Relaxed structures from a DFT study of pyrrole adsorbed on bare cubic TaN(100), distorted

They can include metastable forms and reference structures, such as a clean host or a free molecule. Learned potentials proposed many of the starting structures, and made any amorphous part.

A slab (C4H5N49Ta48), relaxed in r2SCAN+rVV10 with the first 32 atoms held:
106
Lattice="12.4087 0 0 0 12.4087 0 0 0 26" pbc="T T F"
N 0 0 5
N 3.102 0 5
N 6.204 0 5
N 9.306 0 5
Ta 1.551 1.551 5
Ta 4.653 1.551 5
Ta 7.755 1.551 5
Ta 10.858 1.551 5
N 0 3.102 5
N 3.102 3.102 5
N 6.204 3.102 5
N 9.306 3.102 5
Ta 1.551 4.653 5
Ta 4.653 4.653 5
Ta 7.755 4.653 5
Ta 10.858 4.653 5
N 0 6.204 5
N 3.102 6.204 5
N 6.204 6.204 5
N 9.306 6.204 5
Ta 1.551 7.755 5
Ta 4.653 7.755 5
Ta 7.755 7.755 5
Ta 10.858 7.755 5
N 0 9.306 5
N 3.102 9.306 5
N 6.204 9.306 5
N 9.306 9.306 5
Ta 1.551 10.858 5
Ta 4.653 10.858 5
Ta 7.755 10.858 5
Ta 10.858 10.858 5
N 4.672 1.364 7.112
N 10.858 1.355 7.115
N 1.537 1.725 7.078
N 7.768 1.724 7.133
Ta 3.293 3.082 7.065
Ta 9.483 3.086 7.124
N 1.56 4.463 7.094
N 7.78 4.459 7.134
N 4.65 4.815 7.104
N 10.85 4.827 7.122
Ta 9.142 6.196 7.122
N 4.654 7.553 7.13
N 10.846 7.567 7.146
N 1.613 7.924 7.124
N 7.788 7.93 7.128
Ta 3.31 9.299 7.123
Ta 9.5 9.3 7.113
N 1.621 10.677 7.112
N 7.785 10.671 7.13
N 4.645 11.046 7.133
N 10.849 11.031 7.132
Ta 9.14 12.403 7.12
Ta 2.916 0.023 7.168
Ta 0.138 6.203 7.242
Ta 2.928 6.183 7.152
Ta 6.096 9.304 7.226
Ta 12.34 9.296 7.213
Ta 0.148 12.399 7.223
Ta 6.331 0.005 7.265
Ta 6.062 3.103 7.293
Ta 12.301 3.085 7.271
Ta 6.33 6.176 7.256
N 3.071 3.143 9.146
Ta 7.676 1.469 9.225
Ta 10.972 1.626 9.214
Ta 10.945 4.599 9.216
Ta 1.48 4.71 9.24
Ta 7.684 4.707 9.222
Ta 7.658 7.708 9.218
Ta 1.448 7.806 9.233
Ta 4.747 7.812 9.223
Ta 10.99 7.859 9.245
Ta 1.45 10.81 9.221
Ta 4.758 10.789 9.228
Ta 10.992 10.782 9.231
Ta 7.673 10.874 9.222
Ta 1.567 1.558 9.321
Ta 4.715 1.621 9.312
N 3.094 6.231 9.345
N 3.117 12.363 9.349
N 9.336 3.093 9.379
Ta 4.733 4.53 9.379
N 9.3 6.209 9.366
N 3.122 9.301 9.399
N 9.326 9.306 9.366
N 9.309 12.391 9.36
N 12.393 0.003 9.607
N 0.04 3.117 9.62
N 6.338 3.078 9.642
N 12.357 6.233 9.636
N 6.143 6.186 9.651
N 6.267 9.295 9.701
N 6.154 12.394 9.672
N 0.033 9.316 9.885
C 2.411 2.008 11.448
N 3.94 2.246 11.36
C 4.169 3.776 11.465
C 1.9 3.312 11.906
C 2.843 4.284 11.89
H 2.212 1.19 12.149
H 4.367 1.806 12.172
H 0.869 3.453 12.207
H 4.952 3.97 12.207
H 2.687 5.31 12.202

A slab (C4H5N49Ta48), relaxed in r2SCAN+rVV10 with the first 32 atoms held:
106
Lattice="12.4087 0 0 0 12.4087 0 0 0 26" pbc="T T F"
N 0 0 5
N 3.102 0 5
N 6.204 0 5
N 9.306 0 5
Ta 1.551 1.551 5
Ta 4.653 1.551 5
Ta 7.755 1.551 5
Ta 10.858 1.551 5
N 0 3.102 5
N 3.102 3.102 5
N 6.204 3.102 5
N 9.306 3.102 5
Ta 1.551 4.653 5
Ta 4.653 4.653 5
Ta 7.755 4.653 5
Ta 10.858 4.653 5
N 0 6.204 5
N 3.102 6.204 5
N 6.204 6.204 5
N 9.306 6.204 5
Ta 1.551 7.755 5
Ta 4.653 7.755 5
Ta 7.755 7.755 5
Ta 10.858 7.755 5
N 0 9.306 5
N 3.102 9.306 5
N 6.204 9.306 5
N 9.306 9.306 5
Ta 1.551 10.858 5
Ta 4.653 10.858 5
Ta 7.755 10.858 5
Ta 10.858 10.858 5
Ta 2.875 0 7.146
Ta 9.148 0.007 7.115
N 4.596 1.371 7.108
N 10.835 1.384 7.148
N 1.603 1.746 7.106
N 7.751 1.728 7.146
Ta 3.306 3.129 7.145
Ta 9.445 3.108 7.135
N 1.59 4.489 7.118
N 7.748 4.502 7.098
N 10.856 4.815 7.115
N 4.646 4.865 7.117
Ta 2.904 6.222 7.147
Ta 9.147 6.222 7.07
N 4.654 7.567 7.117
N 10.875 7.596 7.097
N 1.574 7.949 7.107
N 7.723 7.926 7.104
Ta 3.298 9.298 7.137
Ta 9.452 9.28 7.148
N 1.575 10.669 7.112
N 4.595 11.048 7.111
N 10.832 11.024 7.133
Ta 0.133 0.008 7.19
Ta 6.286 0.001 7.229
Ta 6.064 3.12 7.23
Ta 12.321 3.101 7.234
Ta 0.135 6.22 7.213
Ta 6.062 9.309 7.236
N 7.764 10.69 7.152
Ta 6.349 6.203 7.324
Ta 12.297 9.297 7.266
N 9.383 6.162 9.146
Ta 7.634 1.448 9.242
Ta 4.76 1.514 9.218
Ta 1.429 1.617 9.226
Ta 1.419 4.535 9.233
Ta 4.729 4.63 9.215
Ta 1.433 7.796 9.216
Ta 4.735 7.803 9.216
Ta 10.951 10.748 9.233
Ta 1.426 10.786 9.22
Ta 4.754 10.911 9.223
Ta 7.625 10.969 9.247
N 9.294 0.005 9.345
Ta 10.98 1.655 9.251
Ta 10.961 4.543 9.269
N 3.059 6.202 9.331
Ta 7.713 7.66 9.319
Ta 10.87 7.8 9.34
N 3.063 12.407 9.347
N 3.131 3.089 9.403
N 9.307 3.08 9.357
Ta 7.698 4.788 9.384
N 3.128 9.32 9.394
N 9.273 9.342 9.362
N 0.008 6.184 9.502
N 12.371 12.399 9.549
N 6.255 3.116 9.593
N 6.25 9.314 9.606
N 6.077 6.224 9.674
N 0.008 9.288 9.815
N 6.152 0.009 9.859
N 0.022 3.071 9.949
N 8.499 7.056 11.366
C 8.285 5.526 11.468
C 10.024 7.313 11.458
C 9.619 5.029 11.88
C 10.552 6.011 11.899
H 9.791 4.004 12.186
H 7.511 5.322 12.217
H 11.586 5.878 12.193
H 8.065 7.494 12.175
H 10.216 8.126 12.166

A slab (C4H5N49Ta48), relaxed in rev-vdW-DF2 with the first 32 atoms held:
106
Lattice="12.4534 0 0 0 12.4534 0 0 0 26.0936" pbc="T T F"
N 0 0 5.018
N 3.113 0 5.018
N 6.226 0 5.018
N 9.339 0 5.018
Ta 1.557 1.557 5.018
Ta 4.67 1.557 5.018
Ta 7.783 1.557 5.018
Ta 10.897 1.557 5.018
N 0 3.113 5.018
N 3.113 3.113 5.018
N 6.226 3.113 5.018
N 9.339 3.113 5.018
Ta 1.557 4.67 5.018
Ta 4.67 4.67 5.018
Ta 7.783 4.67 5.018
Ta 10.897 4.67 5.018
N 0 6.226 5.018
N 3.113 6.226 5.018
N 6.226 6.226 5.018
N 9.339 6.226 5.018
Ta 1.557 7.783 5.018
Ta 4.67 7.783 5.018
Ta 7.783 7.783 5.018
Ta 10.897 7.783 5.018
N 0 9.339 5.018
N 3.113 9.339 5.018
N 6.226 9.339 5.018
N 9.339 9.339 5.018
Ta 1.557 10.897 5.018
Ta 4.67 10.897 5.018
Ta 7.783 10.897 5.018
Ta 10.897 10.897 5.018
N 7.77 4.512 7.115
N 10.888 4.835 7.139
Ta 9.172 6.236 7.105
N 10.907 7.625 7.119
N 1.56 7.962 7.147
N 7.754 7.953 7.121
Ta 0.118 0.006 7.233
Ta 2.922 0.006 7.165
Ta 9.181 0.004 7.158
N 4.636 1.384 7.158
N 10.874 1.392 7.174
N 1.572 1.742 7.155
N 7.779 1.728 7.168
Ta 3.275 3.126 7.174
Ta 9.475 3.125 7.184
N 1.563 4.501 7.154
N 4.658 4.856 7.16
Ta 2.936 6.232 7.171
N 4.664 7.608 7.16
Ta 3.276 9.336 7.169
Ta 9.486 9.318 7.196
N 1.568 10.722 7.152
N 7.789 10.728 7.173
N 4.633 11.077 7.158
N 10.871 11.063 7.165
Ta 6.324 -0.001 7.255
Ta 6.1 3.129 7.27
Ta 12.336 3.116 7.278
Ta 0.113 6.237 7.256
Ta 6.361 6.222 7.309
Ta 6.099 9.338 7.275
Ta 12.329 9.337 7.28
N 9.402 6.188 9.192
Ta 7.689 1.492 9.273
Ta 1.466 1.561 9.267
Ta 4.75 1.579 9.27
Ta 10.981 1.616 9.283
Ta 1.482 4.623 9.266
Ta 4.729 4.63 9.269
Ta 10.97 4.595 9.306
Ta 7.76 7.714 9.346
Ta 1.472 7.801 9.262
Ta 4.738 7.836 9.27
Ta 10.972 10.828 9.274
Ta 1.458 10.865 9.262
Ta 4.736 10.889 9.271
Ta 7.681 10.965 9.277
N 9.332 0.004 9.406
N 9.33 3.088 9.419
Ta 7.736 4.773 9.403
N 3.076 6.227 9.405
Ta 10.892 7.812 9.372
N 9.308 9.381 9.429
N 3.078 12.449 9.409
N 3.13 3.1 9.466
N 3.125 9.349 9.459
N 0.009 6.216 9.556
N 6.127 6.243 9.646
N 12.422 12.445 9.625
N 6.165 0.004 9.722
N 6.269 3.127 9.656
N 0.007 9.326 9.746
N 6.265 9.342 9.664
N 0.035 3.093 9.78
N 8.521 7.07 11.403
C 8.304 5.535 11.499
C 10.049 7.321 11.497
C 9.639 5.027 11.902
C 10.582 6.012 11.923
H 9.803 3.995 12.217
H 7.52 5.323 12.247
H 11.62 5.878 12.228
H 8.078 7.511 12.217
H 10.25 8.137 12.21

A slab (C4H5N49Ta48), relaxed in vdW-DF2 with the first 32 atoms held:
106
Lattice="12.7711 0 0 0 12.7711 0 0 0 26.7592" pbc="T T F"
N 0 0 5.146
N 3.193 0 5.146
N 6.385 0 5.146
N 9.578 0 5.146
Ta 1.596 1.596 5.146
Ta 4.789 1.596 5.146
Ta 7.981 1.596 5.146
Ta 11.175 1.596 5.146
N 0 3.193 5.146
N 3.193 3.193 5.146
N 6.385 3.193 5.146
N 9.578 3.193 5.146
Ta 1.596 4.789 5.146
Ta 4.789 4.789 5.146
Ta 7.981 4.789 5.146
Ta 11.175 4.789 5.146
N 0 6.385 5.146
N 3.193 6.385 5.146
N 6.385 6.385 5.146
N 9.578 6.385 5.146
Ta 1.596 7.981 5.146
Ta 4.789 7.981 5.146
Ta 7.981 7.981 5.146
Ta 11.175 7.981 5.146
N 0 9.578 5.146
N 3.193 9.578 5.146
N 6.385 9.578 5.146
N 9.578 9.578 5.146
Ta 1.596 11.175 5.146
Ta 4.789 11.175 5.146
Ta 7.981 11.175 5.146
Ta 11.175 11.175 5.146
Ta 9.505 0.11 7.331
N 4.735 1.431 7.332
N 1.672 1.762 7.327
Ta 9.642 3.08 7.337
N 1.675 4.586 7.343
N 8.017 4.737 7.275
N 11.151 4.872 7.314
N 4.782 5.005 7.334
Ta 9.534 6.578 7.337
N 4.797 7.79 7.349
N 11.345 7.883 7.262
N 1.651 8.136 7.338
N 7.818 8.088 7.26
N 1.66 10.969 7.339
N 4.729 11.378 7.32
N 11.251 1.437 7.397
N 7.905 1.752 7.414
Ta 3.451 3.225 7.37
Ta 6.222 3.235 7.432
Ta 0.208 6.358 7.388
Ta 2.984 6.374 7.379
Ta 9.625 9.398 7.39
Ta 3.429 9.577 7.371
Ta 6.194 9.605 7.422
N 8.024 11.064 7.361
N 11.119 11.231 7.361
Ta 0.182 12.735 7.41
Ta 2.951 12.751 7.37
Ta 6.435 0.014 7.512
Ta 12.74 3.162 7.505
Ta 6.491 6.361 7.63
Ta 12.736 9.556 7.555
Ta 4.926 1.51 9.548
Ta 11.34 4.627 9.532
N 9.71 6.293 9.451
Ta 4.899 7.953 9.541
N 9.528 0.025 9.598
Ta 7.821 1.464 9.594
Ta 1.458 1.669 9.551
Ta 11.324 1.726 9.578
N 3.223 3.175 9.613
N 9.623 3.196 9.616
Ta 1.454 4.611 9.556
Ta 4.942 4.825 9.559
N 3.204 6.376 9.551
Ta 7.964 7.909 9.642
Ta 1.395 8.097 9.584
N 3.192 9.563 9.608
N 9.532 9.629 9.645
Ta 1.431 11.033 9.576
Ta 11.296 10.974 9.565
Ta 4.937 11.31 9.555
Ta 7.837 11.337 9.553
N 3.189 12.77 9.584
N 0.019 6.35 9.74
Ta 11.176 8.005 9.697
Ta 7.964 4.983 9.755
N 6.425 9.592 9.812
N 12.72 12.73 9.785
N 6.463 3.233 9.85
N 6.294 6.426 10.085
N 6.351 0.011 10.303
N 0.038 3.146 10.32
N 0.001 9.564 10.319
N 8.737 7.338 11.732
C 8.521 5.782 11.891
C 10.292 7.593 11.855
C 9.84 5.324 12.411
C 10.782 6.301 12.407
H 8.284 7.803 12.521
H 10.454 8.448 12.519
H 7.696 5.617 12.592
H 11.804 6.176 12.74
H 9.999 4.312 12.763
